Relaxed point defects in Bi3InO6 (R-3)

Each is one defect in a periodic cell, named by the atoms that it adds and removes. Nearby atoms may have rearranged, and its site needn't be the most stable one. Unless it was free, the lattice is the bulk crystal's, which may come from another functional.

One interstitial Cl atom (Bi18ClIn6O36, charge +1), loosely relaxed in r2SCAN:
61
Lattice="5.1637 -8.9437 0 -5.1637 -8.9437 0 0 0 -10.749" pbc="T T T"
In -5.077 -9.029 -10.732
O 0.956 -2.069 -10.411
O -0.636 -10.124 -10.087
O -1.303 -13.368 -9.999
O 1.83 -12.42 -10.042
O -4.16 -7.553 -9.466
Bi 0.953 -8.241 -9.443
Bi -2.497 -5.527 -9.421
Bi 1.501 -4.095 -9.386
O 3.616 -8.892 -9.337
In -0.009 -11.974 -8.955
Bi -2.33 -9.384 -8.692
O -0.698 -4.592 -8.621
Bi -0.761 -15.62 -8.549
Bi 3.333 -10.851 -8.488
O -0.954 -7.649 -8.521
O 1.577 -6.326 -8.495
O 1.263 -10.496 -7.855
O 0.511 -13.785 -7.784
O -1.508 -11.181 -7.681
Cl 0.687 -2.028 -7.49
In -0.112 -6.06 -7.155
O -0.317 -16.124 -6.482
O 3.515 -10.075 -6.42
O -2.772 -9.091 -6.341
O -1.943 -6.063 -5.961
Bi 0.847 -14.275 -5.703
Bi -2.449 -11.321 -5.678
Bi 1.493 -9.956 -5.713
O 0.343 -7.615 -5.689
O 0.884 -4.73 -5.693
In 5.11 -8.943 -5.343
O 1.417 -12.041 -5.027
Bi -1.652 -7.933 -4.97
Bi 2.427 -6.237 -4.95
Bi -0.742 -3.525 -4.925
O -1.161 -13.446 -4.762
O -1.032 -10.073 -4.486
O 0.589 -1.845 -4.473
O 3.336 -8.442 -4.202
O -3.744 -7.712 -4.235
In -0.073 -11.938 -3.498
O -1.314 -7.32 -2.996
O 1.875 -6.265 -2.929
O -0.592 -4.118 -2.895
O 0.711 -13.471 -2.183
O 1.052 -10.564 -2.214
Bi 2.825 -8.559 -2.152
Bi -3.577 -7.058 -2.145
O -1.69 -11.78 -2.049
In -0.004 -5.929 -1.857
Bi 1.001 -2.372 -1.862
O 4.149 -10.239 -1.479
Bi -0.838 -9.564 -1.471
O -0.601 -16.365 -1.364
Bi -1.535 -13.878 -1.352
Bi 2.46 -12.328 -1.44
O -3.353 -9.101 -1.404
O 0.353 -7.7 -0.697
O -1.872 -5.501 -0.732
O 1.331 -4.639 -0.715

One interstitial Cl atom (Bi18ClIn6O36, atomic moments summing to 0.9 μB), loosely relaxed in r2SCAN:
61
Lattice="5.1637 -8.9437 0 -5.1637 -8.9437 0 0 0 -10.749" pbc="T T T"
O 0.902 -2.085 -10.434
O 1.828 -12.426 -10.051
O -1.29 -13.357 -10.042
O -0.668 -10.13 -10.045
O -4.166 -7.587 -9.471
O 3.585 -8.885 -9.385
Bi 0.915 -8.277 -9.393
Bi -2.516 -5.5 -9.416
Bi 1.492 -4.093 -9.443
In -0.023 -11.958 -8.956
O -0.686 -4.618 -8.673
Bi -0.768 -15.61 -8.573
Bi -2.415 -9.381 -8.561
Bi 3.351 -10.831 -8.504
O 1.582 -6.326 -8.537
O -0.973 -7.704 -8.386
O 0.503 -13.778 -7.835
O 1.284 -10.555 -7.828
O -1.511 -11.174 -7.63
Cl 0.664 -2.193 -7.459
In -0.063 -6.029 -7.163
O -0.306 -16.086 -6.506
O 3.555 -9.96 -6.496
O -2.938 -9.128 -6.289
O -1.837 -5.91 -5.931
Bi 0.847 -14.249 -5.718
Bi 1.553 -9.948 -5.686
O 0.571 -7.523 -5.696
O 0.94 -4.723 -5.682
Bi -2.416 -11.392 -5.624
In 0.008 -17.87 -5.353
Bi -1.626 -7.873 -4.967
Bi 2.371 -6.327 -4.968
O -1.049 -13.316 -4.851
O 1.648 -12.017 -4.918
Bi -0.771 -3.554 -4.945
O -0.899 -10.212 -4.575
O 0.525 -1.825 -4.386
O 3.309 -8.509 -4.22
O -3.843 -7.522 -4.237
In -0.004 -11.916 -3.513
O -1.363 -7.314 -2.898
O 1.826 -6.341 -2.936
O -0.647 -4.157 -2.913
O 0.729 -13.483 -2.202
Bi 2.786 -8.557 -2.156
O -1.69 -11.777 -2.083
O 1.024 -10.547 -2.142
Bi -3.596 -7.041 -2.147
Bi 0.953 -2.347 -1.95
In -0.024 -5.956 -1.843
Bi 2.484 -12.338 -1.453
O 4.125 -10.251 -1.512
O -3.439 -9.144 -1.507
O -0.645 -16.366 -1.358
Bi -1.554 -13.863 -1.389
Bi -0.872 -9.593 -1.423
O -1.857 -5.451 -0.706
O 1.343 -4.694 -0.743
O 0.313 -7.722 -0.632
In -5.09 -9.042 -0.011

One interstitial Zn atom (Bi18In6O36Zn, charge +2), loosely relaxed in r2SCAN:
61
Lattice="5.1637 -8.9437 0 -5.1637 -8.9437 0 0 0 -10.749" pbc="T T T"
In -5.13 -8.981 -10.675
O -1.228 -13.455 -10.086
O 1.807 -12.243 -10.133
O -0.753 -10.15 -10.023
O 3.258 -8.806 -9.608
Bi 1.597 -4.115 -9.454
Bi -2.39 -5.598 -9.381
Bi 0.888 -8.151 -9.325
O -4.145 -7.59 -9.344
O 0.833 -1.547 -9.157
In -0.083 -11.967 -8.986
Bi 3.239 -10.895 -8.923
O -0.652 -4.348 -8.778
Bi -0.798 -15.514 -8.58
O -1.018 -7.175 -8.57
O 1.67 -6.148 -8.586
Bi -2.573 -9.346 -8.493
O 1.3 -10.699 -7.893
O 0.393 -13.779 -7.831
O -1.742 -11.395 -7.682
Zn 0.445 -2.184 -7.293
In -0.004 -5.745 -7.193
O 3.911 -10.387 -6.576
O -3.551 -9.674 -6.474
O -0.561 -15.999 -6.406
O 0.864 -3.891 -6.371
Bi 1.603 -10.016 -5.844
O 0.657 -7.279 -5.783
O -1.695 -5.715 -5.845
Bi 0.831 -14.299 -5.747
Bi -2.254 -11.526 -5.613
In 5.096 -8.892 -5.284
Bi -1.537 -7.734 -5.021
O -0.906 -13.264 -4.882
O 1.825 -11.962 -4.889
O -0.5 -10.321 -4.936
Bi 2.48 -6.462 -4.934
Bi -0.997 -3.492 -4.908
O 3.204 -8.385 -4.298
O -3.849 -7.532 -4.294
O 0.047 -1.676 -4.022
In 0.133 -11.883 -3.523
O -1.315 -7.265 -2.967
O 1.844 -6.549 -2.854
O -0.422 -4.18 -2.897
O 0.721 -13.535 -2.221
Bi -3.564 -7.1 -2.159
O -1.56 -11.723 -2.129
O 1.073 -10.556 -2.092
Bi 2.645 -8.464 -2.065
Bi 0.82 -2.404 -2.11
In 0.005 -5.987 -1.791
Bi -1.471 -13.855 -1.456
O -0.667 -16.389 -1.358
Bi 2.5 -12.363 -1.44
Bi -0.899 -9.691 -1.369
O -3.446 -9.168 -1.3
O -0.878 -1.737 -0.914
O 0.677 -7.763 -0.665
O -1.851 -5.57 -0.699
O 1.357 -4.617 -0.748

One interstitial Zn atom (Bi18In6O36Zn), loosely relaxed in r2SCAN:
61
Lattice="5.1637 -8.9437 0 -5.1637 -8.9437 0 0 0 -10.749" pbc="T T T"
O -1.274 -13.385 -10.143
O 1.752 -12.333 -10.086
O -0.521 -10.029 -10.113
O 3.246 -8.713 -9.744
O -4.135 -7.374 -9.525
Bi 1.722 -4.071 -9.487
Bi 0.797 -8.191 -9.378
Bi -2.39 -5.499 -9.263
O 0.682 -1.414 -9.223
In -0.074 -11.903 -8.995
Bi 3.168 -10.7 -8.889
Bi -0.783 -15.445 -8.599
Bi -2.634 -9.346 -8.561
O -1.005 -7.15 -8.528
O 1.723 -6.017 -8.537
O -0.632 -4.215 -8.345
O -1.858 -11.361 -7.981
O 1.237 -10.497 -7.914
O 0.306 -13.705 -7.797
Zn 0.248 -2.516 -7.455
In 0.09 -5.891 -7.106
O 3.986 -10.213 -6.812
O -0.378 -16.08 -6.534
O -3.209 -9.299 -6.451
Bi -2.852 -11.557 -5.85
O 0.699 -7.578 -5.846
Bi 0.853 -14.394 -5.694
Bi 1.653 -9.979 -5.696
O -1.573 -5.756 -5.693
O 1.105 -4.773 -5.488
In -5.142 -8.93 -5.394
Bi -1.417 -7.969 -4.987
Bi 2.5 -6.403 -4.951
O 1.792 -12.084 -4.883
Bi -0.961 -3.763 -4.928
O -0.894 -13.623 -4.67
O -0.314 -10.061 -4.669
O 3.305 -8.724 -4.268
O -3.927 -7.486 -4.252
O 0.64 -1.775 -4.295
In -0.011 -11.922 -3.638
O -1.284 -7.327 -2.914
O 1.885 -6.504 -2.908
O -0.571 -4.175 -2.883
O 0.756 -13.528 -2.225
O -1.643 -11.753 -2.191
Bi 2.781 -8.593 -2.151
Bi -3.548 -7.058 -2.184
Bi 0.91 -2.296 -2.204
O 1.082 -10.633 -2.117
In 0.015 -5.98 -1.809
O -0.615 -16.359 -1.487
Bi -1.532 -13.878 -1.545
Bi -0.781 -9.617 -1.48
Bi 2.432 -12.376 -1.421
O -3.435 -9.19 -1.378
O 4.24 -10.343 -1.336
O 1.403 -4.671 -0.783
O 0.519 -7.772 -0.702
O -1.742 -5.477 -0.538
In -5.116 -8.895 0

One interstitial Zn atom (Bi18In6O36Zn, charge +1, atomic moments summing to 0.8 μB), loosely relaxed in r2SCAN:
61
Lattice="5.1637 -8.9437 0 -5.1637 -8.9437 0 0 0 -10.749" pbc="T T T"
In -5.114 -8.898 -10.731
O -1.269 -13.394 -10.141
O 1.77 -12.3 -10.097
O -0.553 -10.061 -10.08
O 3.28 -8.728 -9.676
O -4.085 -7.353 -9.519
Bi 1.716 -4.109 -9.491
Bi 0.82 -8.173 -9.365
Bi -2.421 -5.528 -9.284
O 0.736 -1.406 -9.208
In -0.073 -11.924 -9.003
Bi 3.17 -10.75 -8.876
Bi -0.771 -15.455 -8.596
O 1.707 -6.076 -8.583
Bi -2.584 -9.359 -8.547
O -0.999 -7.12 -8.547
O -0.538 -4.147 -8.305
O -1.843 -11.384 -7.898
O 1.258 -10.561 -7.874
O 0.346 -13.715 -7.816
Zn 0.308 -2.444 -7.458
In 0.082 -5.874 -7.116
O 3.993 -10.273 -6.724
O -0.388 -16.08 -6.525
O -3.289 -9.417 -6.467
O 0.668 -7.551 -5.82
Bi 0.826 -14.358 -5.709
Bi -2.624 -11.507 -5.749
Bi 1.6 -10.025 -5.72
O -1.584 -5.741 -5.692
O 1.12 -4.683 -5.602
In -5.157 -8.939 -5.358
Bi -1.469 -7.882 -4.99
Bi 2.467 -6.413 -4.969
O 1.808 -12.083 -4.887
O -0.516 -10.278 -4.93
Bi -0.928 -3.73 -4.924
O -0.95 -13.503 -4.764
O -3.909 -7.495 -4.258
O 0.659 -1.785 -4.259
O 3.316 -8.645 -4.25
In 0.024 -11.925 -3.613
O -1.269 -7.362 -2.915
O 1.876 -6.475 -2.912
O -0.582 -4.175 -2.876
O 0.76 -13.529 -2.244
O -1.66 -11.753 -2.221
O 1.058 -10.576 -2.201
Bi 2.779 -8.582 -2.15
Bi -3.576 -7.066 -2.179
Bi 0.9 -2.291 -2.171
In 0.007 -5.988 -1.819
O -0.609 -16.346 -1.455
Bi -1.547 -13.877 -1.545
Bi 2.448 -12.373 -1.433
Bi -0.81 -9.621 -1.444
O -3.444 -9.19 -1.362
O 4.218 -10.335 -1.31
O 1.4 -4.701 -0.773
O 0.494 -7.773 -0.679
O -1.77 -5.464 -0.566

One interstitial Cu atom (Bi18CuIn6O36, charge +1), loosely relaxed in r2SCAN:
61
Lattice="5.1637 -8.9437 0 -5.1637 -8.9437 0 0 0 -10.749" pbc="T T T"
In 0.02 -0.06 -10.704
O -1.234 -13.408 -10.117
O 1.814 -12.365 -10.113
O -0.519 -10.129 -10.095
O 3.348 -8.772 -9.514
Bi 1.609 -4.145 -9.467
Bi 0.842 -8.253 -9.356
O -4.163 -7.593 -9.374
Bi -2.404 -5.573 -9.376
O 0.686 -1.545 -9.069
In -0.03 -11.956 -9.001
Bi 3.349 -10.822 -8.756
O -0.64 -4.42 -8.72
Bi -0.818 -15.538 -8.594
O -1.031 -7.272 -8.58
O 1.692 -6.147 -8.619
Bi -2.672 -9.35 -8.527
O 1.286 -10.609 -7.862
O 0.411 -13.755 -7.829
O -1.745 -11.401 -7.772
Cu 0.441 -2.643 -7.378
In 0.011 -5.904 -7.209
O 3.908 -10.337 -6.607
O -0.573 -16.043 -6.453
O -3.268 -9.364 -6.437
O 0.876 -4.159 -6.208
O 0.76 -7.454 -5.881
Bi 0.826 -14.252 -5.766
Bi 1.574 -10.031 -5.795
O -1.655 -5.758 -5.823
Bi -2.334 -11.477 -5.711
In 5.161 -8.944 -5.392
O 1.719 -12.094 -5.005
O -0.566 -10.337 -4.952
Bi -1.612 -7.81 -5.006
Bi 2.522 -6.506 -5.006
Bi -0.951 -3.56 -4.96
O -0.963 -13.274 -4.942
O 3.324 -8.401 -4.293
O -3.809 -7.607 -4.265
O 0.267 -1.756 -4.169
In 0.078 -11.923 -3.576
O -1.344 -7.312 -2.91
O 1.819 -6.588 -2.926
O -0.433 -4.199 -2.933
O 0.708 -13.543 -2.244
O -1.58 -11.746 -2.152
O 1.069 -10.573 -2.198
Bi 0.845 -2.418 -2.16
Bi 2.671 -8.473 -2.14
Bi -3.547 -7.116 -2.149
In 0.006 -6.009 -1.815
Bi -1.476 -13.859 -1.469
O -0.688 -16.397 -1.359
Bi 2.478 -12.374 -1.419
Bi -0.838 -9.68 -1.423
O -3.449 -9.191 -1.305
O -0.894 -1.684 -1.045
O 1.349 -4.651 -0.778
O 0.636 -7.801 -0.699
O -1.834 -5.548 -0.692

One interstitial Cu atom (Bi18CuIn6O36, charge +3), loosely relaxed in r2SCAN:
61
Lattice="5.1637 -8.9437 0 -5.1637 -8.9437 0 0 0 -10.749" pbc="T T T"
In -0.029 -17.786 -10.724
O 1.864 -12.518 -10.064
O -0.423 -10.094 -10.087
O -1.281 -13.293 -10.01
O 0.778 -15.948 -9.769
Bi 0.986 -8.252 -9.409
Bi -2.564 -5.571 -9.405
Bi 1.431 -4.08 -9.354
O 0.666 -1.261 -9.05
In 0.094 -11.918 -8.986
O 3.835 -8.638 -8.908
Bi -2.274 -9.449 -8.706
Bi -0.877 -15.203 -8.578
O 1.542 -6.101 -8.636
Bi 3.519 -11.01 -8.547
O -0.696 -4.325 -8.463
O -0.827 -7.641 -8.413
O 1.4 -10.565 -7.884
O 0.666 -13.711 -7.799
O -1.598 -11.287 -7.793
Cu -4.957 -8.881 -7.805
In -0.106 -5.993 -7.151
O -0.199 -16.383 -6.697
O -3.487 -9.278 -6.732
O 3.839 -10.455 -6.435
O -1.882 -5.825 -5.852
Bi 1.614 -10.082 -5.753
Bi 0.978 -14.242 -5.709
Bi -2.365 -11.551 -5.747
O 0.607 -7.504 -5.736
O 0.986 -4.692 -5.733
In 5.129 -9.001 -5.089
O -1.099 -13.204 -5.034
O 1.664 -12.195 -4.978
Bi -1.644 -7.908 -4.986
Bi 2.335 -6.393 -4.994
O -0.76 -10.36 -4.887
Bi -0.788 -3.61 -4.945
O 3.205 -8.608 -4.281
O -3.861 -7.637 -4.18
O 0.501 -1.884 -4.161
In -0.035 -11.939 -3.569
O -1.342 -7.348 -2.929
O 1.785 -6.473 -2.929
O -0.557 -4.112 -2.836
O 0.993 -10.541 -2.264
O 0.627 -13.517 -2.216
O -1.72 -11.783 -2.158
Bi 2.644 -8.511 -2.2
Bi -3.589 -7.076 -2.099
Bi 0.827 -2.365 -2.02
In -0.052 -5.967 -1.806
O -0.735 -16.414 -1.494
Bi 2.461 -12.375 -1.456
Bi -0.851 -9.589 -1.472
Bi -1.532 -13.82 -1.382
O -3.452 -9.143 -1.205
O 4.135 -10.429 -1.07
O 0.41 -7.759 -0.677
O -1.913 -5.495 -0.722
O 1.218 -4.579 -0.655

One interstitial Cu atom (Bi18CuIn6O36, charge -1), loosely relaxed in r2SCAN:
61
Lattice="5.1637 -8.9437 0 -5.1637 -8.9437 0 0 0 -10.749" pbc="T T T"
In -5.117 -8.884 -10.744
O -1.25 -13.346 -10.094
O 1.764 -12.343 -10.058
O -0.503 -10.007 -10.104
O 3.308 -8.684 -9.635
O -4.156 -7.41 -9.464
Bi 1.671 -3.988 -9.358
Bi 0.779 -8.227 -9.344
Bi -2.402 -5.51 -9.268
O 0.661 -1.427 -9.26
In -0.053 -11.878 -8.969
Bi 3.264 -10.679 -8.79
Bi -0.82 -15.427 -8.569
Bi -2.702 -9.339 -8.549
O -1.003 -7.181 -8.519
O -0.642 -4.318 -8.485
O 1.767 -5.973 -8.435
O -1.863 -11.353 -7.979
O 1.238 -10.464 -7.889
O 0.292 -13.672 -7.738
Cu 0.157 -2.698 -7.344
In 0.078 -5.886 -7.088
O 3.902 -10.184 -6.709
O -0.424 -16.071 -6.507
O -3.265 -9.301 -6.449
Bi -2.954 -11.551 -5.907
O 0.677 -7.583 -5.841
Bi 0.823 -14.342 -5.672
Bi 1.6 -9.963 -5.668
O -1.616 -5.726 -5.742
In 5.156 -8.933 -5.373
O 1.047 -4.815 -5.392
Bi -1.457 -7.938 -4.975
O 1.668 -12.091 -4.929
Bi 2.477 -6.408 -4.913
Bi -0.933 -3.715 -4.937
O -0.955 -13.609 -4.639
O -0.381 -10.01 -4.569
O 0.562 -1.794 -4.258
O 3.289 -8.703 -4.216
O -3.912 -7.542 -4.232
In -0.068 -11.904 -3.611
O -1.301 -7.274 -2.91
O 1.865 -6.526 -2.864
O -0.509 -4.136 -2.849
O 0.706 -13.485 -2.192
Bi -3.558 -7.05 -2.176
Bi 0.867 -2.339 -2.168
O -1.664 -11.727 -2.128
O 1.067 -10.624 -2.099
Bi 2.757 -8.575 -2.113
In 0.015 -5.95 -1.773
O -0.634 -16.35 -1.455
Bi -1.565 -13.833 -1.45
Bi -0.802 -9.589 -1.473
Bi 2.396 -12.353 -1.391
O 4.219 -10.351 -1.289
O -3.412 -9.135 -1.347
O 0.507 -7.757 -0.672
O 1.364 -4.605 -0.733
O -1.786 -5.506 -0.558

One interstitial Cu atom (Bi18CuIn6O36, atomic moments summing to 0.8 μB), loosely relaxed in r2SCAN:
61
Lattice="5.1637 -8.9437 0 -5.1637 -8.9437 0 0 0 -10.749" pbc="T T T"
In -5.117 -8.881 -10.728
O -1.277 -13.338 -10.092
O 1.77 -12.315 -10.054
O -0.508 -10.035 -10.073
O 3.325 -8.684 -9.594
O -4.122 -7.378 -9.472
Bi 1.662 -4.051 -9.39
Bi 0.799 -8.204 -9.334
Bi -2.413 -5.512 -9.26
O 0.682 -1.431 -9.254
In -0.059 -11.889 -8.956
Bi 3.275 -10.694 -8.777
Bi -0.808 -15.435 -8.575
Bi -2.682 -9.36 -8.544
O -1.014 -7.176 -8.524
O 1.732 -6.049 -8.497
O -0.583 -4.292 -8.402
O -1.861 -11.363 -7.907
O 0.324 -13.681 -7.761
O 1.264 -10.511 -7.838
Cu 0.15 -2.681 -7.325
In 0.068 -5.922 -7.089
O 3.961 -10.237 -6.668
O -0.445 -16.064 -6.501
O -3.278 -9.339 -6.441
Bi -2.794 -11.497 -5.815
O 0.664 -7.578 -5.799
Bi 0.804 -14.324 -5.685
Bi 1.564 -10.009 -5.682
O -1.611 -5.743 -5.696
O 1.053 -4.715 -5.536
In -0.01 -17.867 -5.357
Bi -1.496 -7.908 -4.961
O 1.709 -12.114 -4.913
O -0.52 -10.211 -4.854
Bi 2.465 -6.405 -4.931
Bi -0.948 -3.729 -4.916
O -0.984 -13.527 -4.718
O 3.319 -8.596 -4.207
O -3.899 -7.526 -4.231
O 0.603 -1.778 -4.249
In -0.047 -11.911 -3.605
O -1.287 -7.331 -2.883
O 1.856 -6.475 -2.874
O -0.543 -4.151 -2.85
O 0.708 -13.483 -2.194
O -1.683 -11.726 -2.164
O 1.041 -10.575 -2.181
Bi -3.575 -7.049 -2.164
Bi 0.865 -2.301 -2.159
Bi 2.765 -8.546 -2.12
In 0.001 -5.96 -1.774
Bi -1.571 -13.829 -1.461
O -0.628 -16.326 -1.427
Bi 2.4 -12.344 -1.388
Bi -0.816 -9.592 -1.431
O -3.44 -9.148 -1.36
O 4.201 -10.317 -1.299
O 0.492 -7.756 -0.651
O 1.364 -4.638 -0.716
O -1.792 -5.469 -0.553

One interstitial Cu atom (Bi18CuIn6O36, charge +2, atomic moments summing to 0.9 μB), loosely relaxed in r2SCAN:
61
Lattice="5.1637 -8.9437 0 -5.1637 -8.9437 0 0 0 -10.749" pbc="T T T"
In -0.021 -17.8 -10.721
O 1.856 -12.506 -10.071
O -0.447 -10.114 -10.077
O -1.275 -13.296 -10.032
O 0.819 -15.985 -9.752
Bi 0.94 -8.255 -9.376
Bi -2.558 -5.563 -9.378
Bi 1.451 -4.078 -9.347
O 0.695 -1.309 -9.128
In 0.08 -11.931 -8.978
O 3.766 -8.642 -9.009
Bi -0.881 -15.266 -8.582
Bi 3.529 -10.963 -8.579
Bi -2.342 -9.476 -8.641
O 1.558 -6.109 -8.619
O -0.68 -4.311 -8.474
O -0.889 -7.567 -8.439
O 1.393 -10.586 -7.877
O 0.653 -13.718 -7.802
O -1.638 -11.348 -7.786
Cu -4.963 -8.886 -7.778
In -0.1 -5.98 -7.156
O -0.216 -16.287 -6.653
O -3.412 -9.341 -6.643
O 3.851 -10.423 -6.461
Bi 1.624 -10.077 -5.757
O 0.629 -7.504 -5.759
O -1.847 -5.808 -5.843
Bi 0.936 -14.266 -5.713
Bi -2.385 -11.538 -5.729
O 0.985 -4.681 -5.732
In -0.017 -0.041 -5.115
O -1.07 -13.224 -5.02
O 1.689 -12.155 -4.957
Bi -1.629 -7.893 -4.982
Bi 2.341 -6.388 -4.998
Bi -0.814 -3.619 -4.953
O -0.75 -10.357 -4.902
O 3.228 -8.593 -4.278
O -3.848 -7.633 -4.18
O 0.476 -1.871 -4.159
In -0.022 -11.934 -3.577
O -1.344 -7.344 -2.908
O 1.779 -6.48 -2.933
O -0.558 -4.126 -2.848
O 0.989 -10.539 -2.251
O 0.627 -13.507 -2.206
O -1.717 -11.775 -2.173
Bi 2.659 -8.514 -2.195
Bi -3.583 -7.079 -2.096
Bi 0.814 -2.362 -2.035
In -0.046 -5.973 -1.795
O -0.725 -16.406 -1.492
Bi -1.536 -13.812 -1.387
Bi 2.455 -12.386 -1.449
Bi -0.846 -9.598 -1.446
O -3.466 -9.144 -1.25
O 4.128 -10.417 -1.119
O 0.435 -7.77 -0.672
O -1.899 -5.492 -0.701
O 1.225 -4.583 -0.655

One interstitial Li atom (Bi18In6LiO36, charge +1), loosely relaxed in r2SCAN:
61
Lattice="5.1637 -8.9437 0 -5.1637 -8.9437 0 0 0 -10.749" pbc="T T T"
In -5.102 -8.995 -10.709
O -1.248 -13.388 -10.104
O 1.832 -12.316 -10.142
O -0.596 -10.141 -10.087
O 3.37 -8.781 -9.517
Bi -2.371 -5.59 -9.407
Bi 1.602 -4.106 -9.421
Bi 0.859 -8.203 -9.335
O -4.14 -7.616 -9.33
O 0.763 -1.575 -9.236
In -0.032 -11.967 -9.005
Bi 3.359 -10.866 -8.787
O -0.654 -4.38 -8.754
Bi -0.799 -15.554 -8.586
O -1.003 -7.219 -8.567
O 1.695 -6.161 -8.591
Bi -2.652 -9.39 -8.547
O 1.312 -10.654 -7.892
O 0.43 -13.77 -7.839
O -1.766 -11.452 -7.765
Li 0.505 -2.137 -7.287
In 0.035 -5.805 -7.203
O 3.929 -10.427 -6.607
O -0.567 -16.062 -6.451
O -3.498 -9.694 -6.548
O 0.869 -3.977 -6.309
Bi 0.862 -14.271 -5.774
Bi 1.588 -10.066 -5.829
O 0.708 -7.363 -5.811
O -1.629 -5.719 -5.825
Bi -2.331 -11.537 -5.692
In 5.153 -8.94 -5.364
Bi -1.522 -7.772 -5.052
O 1.71 -12.089 -5.03
O -0.533 -10.334 -4.973
Bi 2.541 -6.506 -4.962
Bi -0.896 -3.51 -4.991
O -0.933 -13.343 -4.904
O 3.316 -8.423 -4.276
O -3.796 -7.606 -4.313
O 0.314 -1.747 -4.157
In 0.085 -11.92 -3.581
O -1.275 -7.287 -2.993
O -0.3 -4.192 -2.961
O 1.891 -6.556 -2.88
O 0.716 -13.516 -2.224
O -1.577 -11.731 -2.171
O 1.101 -10.59 -2.187
Bi -3.521 -7.102 -2.193
Bi 0.853 -2.412 -2.152
Bi 2.715 -8.489 -2.1
In 0.048 -5.99 -1.817
Bi -1.482 -13.839 -1.451
O -0.633 -16.387 -1.365
Bi 2.473 -12.354 -1.447
Bi -0.838 -9.677 -1.418
O -3.367 -9.125 -1.292
O -0.917 -1.588 -1.141
O 0.644 -7.778 -0.68
O -1.811 -5.584 -0.726
O 1.368 -4.616 -0.73

One interstitial Li atom (Bi18In6LiO36, charge -1), loosely relaxed in r2SCAN:
61
Lattice="5.1637 -8.9437 0 -5.1637 -8.9437 0 0 0 -10.749" pbc="T T T"
In -5.111 -8.967 -10.666
O 1.811 -12.276 -10.093
O -0.623 -10.155 -10.075
O -1.231 -13.408 -10.018
O 3.344 -8.767 -9.492
O -4.182 -7.548 -9.322
Bi -2.406 -5.579 -9.345
Bi 0.827 -8.088 -9.229
Bi 1.577 -4.042 -9.241
O 0.79 -1.545 -9.234
In -0.014 -11.956 -8.948
Bi 3.315 -10.845 -8.725
O -0.703 -4.317 -8.725
Bi -0.858 -15.545 -8.564
Bi -2.599 -9.367 -8.556
O -1.028 -7.151 -8.5
O 1.601 -6.132 -8.504
O 0.393 -13.801 -7.778
O -1.678 -11.3 -7.758
O 1.344 -10.694 -7.764
Li 0.497 -2.048 -7.303
In -0.097 -5.582 -7.008
O 1.24 -3.844 -6.822
O 3.983 -10.416 -6.592
O -3.486 -9.632 -6.565
O -0.668 -16.159 -6.463
O -2.032 -5.894 -6.008
Bi 0.852 -14.363 -5.727
Bi -2.441 -11.562 -5.703
O 0.547 -7.201 -5.706
Bi 1.605 -10.131 -5.645
In -0.005 -0.016 -5.328
O 1.433 -12.292 -5.155
Bi -1.561 -7.831 -5.038
Bi 2.555 -6.465 -4.93
O -0.499 -10.301 -4.828
Bi -1.142 -3.239 -4.759
O -1.198 -13.445 -4.693
O 3.383 -8.377 -4.184
O -3.831 -7.693 -4.211
O 0.586 -1.837 -4.224
In -0.026 -12.001 -3.549
O -1.333 -7.166 -2.995
O 1.884 -6.523 -2.84
O -0.399 -4.114 -2.796
O 0.733 -13.525 -2.194
O -1.624 -11.714 -2.06
O 1.051 -10.656 -2.146
Bi 2.728 -8.498 -2.061
Bi -3.499 -7.072 -2.146
Bi 0.866 -2.43 -2.081
In 0.038 -5.959 -1.763
Bi -1.575 -13.843 -1.352
Bi 2.449 -12.333 -1.431
Bi -0.83 -9.676 -1.381
O -0.698 -16.357 -1.289
O 4.236 -10.404 -1.202
O -3.338 -9.089 -1.2
O -1.843 -5.632 -0.658
O 1.368 -4.58 -0.707
O 0.604 -7.723 -0.585

One interstitial Li atom (Bi18In6LiO36, atomic moments summing to 0.7 μB), loosely relaxed in r2SCAN:
61
Lattice="5.1637 -8.9437 0 -5.1637 -8.9437 0 0 0 -10.749" pbc="T T T"
In 0.001 -17.862 -10.696
O -1.363 -13.218 -10.097
O 1.784 -12.498 -10.102
O -0.424 -10.119 -10.109
Bi 0.886 -8.313 -9.359
Bi 1.558 -4.032 -9.351
O -4.138 -7.617 -9.28
Bi -2.493 -5.556 -9.342
O 3.568 -8.718 -9.216
O 0.618 -1.492 -9.238
In 0.001 -11.926 -8.971
Bi -0.941 -15.384 -8.629
Bi 3.508 -10.926 -8.623
Bi -2.583 -9.376 -8.634
O 1.687 -6.129 -8.552
O -0.98 -7.436 -8.466
O -0.711 -4.404 -8.515
O 0.541 -13.731 -7.863
O -1.821 -11.477 -7.851
O 1.306 -10.575 -7.85
Li 0.005 -17.822 -7.782
In -0.004 -5.978 -7.177
O -0.364 -16.178 -6.613
O 3.883 -10.18 -6.6
O -3.434 -9.438 -6.596
Bi 0.819 -14.316 -5.784
Bi -2.449 -11.464 -5.784
Bi 1.634 -10.034 -5.774
O -1.682 -5.754 -5.756
O 1.027 -4.64 -5.763
O 0.638 -7.509 -5.726
In -5.161 -8.946 -5.205
O -1.014 -13.323 -4.983
O 1.736 -12.098 -4.976
O -0.688 -10.362 -4.999
Bi -1.556 -7.84 -4.992
Bi 2.4 -6.365 -4.99
Bi -0.848 -3.678 -4.997
O 3.308 -8.532 -4.211
O -3.875 -7.544 -4.215
O 0.522 -1.818 -4.2
In 0.004 -11.934 -3.628
O -1.304 -7.344 -2.92
O 1.837 -6.394 -2.917
O -0.564 -4.159 -2.924
O 0.698 -13.505 -2.259
O -1.711 -11.752 -2.256
O 1.006 -10.525 -2.278
Bi 2.727 -8.534 -2.136
Bi -3.594 -7.058 -2.136
Bi 0.833 -2.307 -2.121
In -0.011 -5.966 -1.801
O -0.66 -16.334 -1.372
Bi -1.623 -13.809 -1.428
Bi 2.435 -12.4 -1.433
Bi -0.824 -9.592 -1.439
O -3.5 -9.167 -1.371
O 4.13 -10.295 -1.312
O 0.447 -7.777 -0.676
O -1.831 -5.471 -0.675
O 1.32 -4.641 -0.677
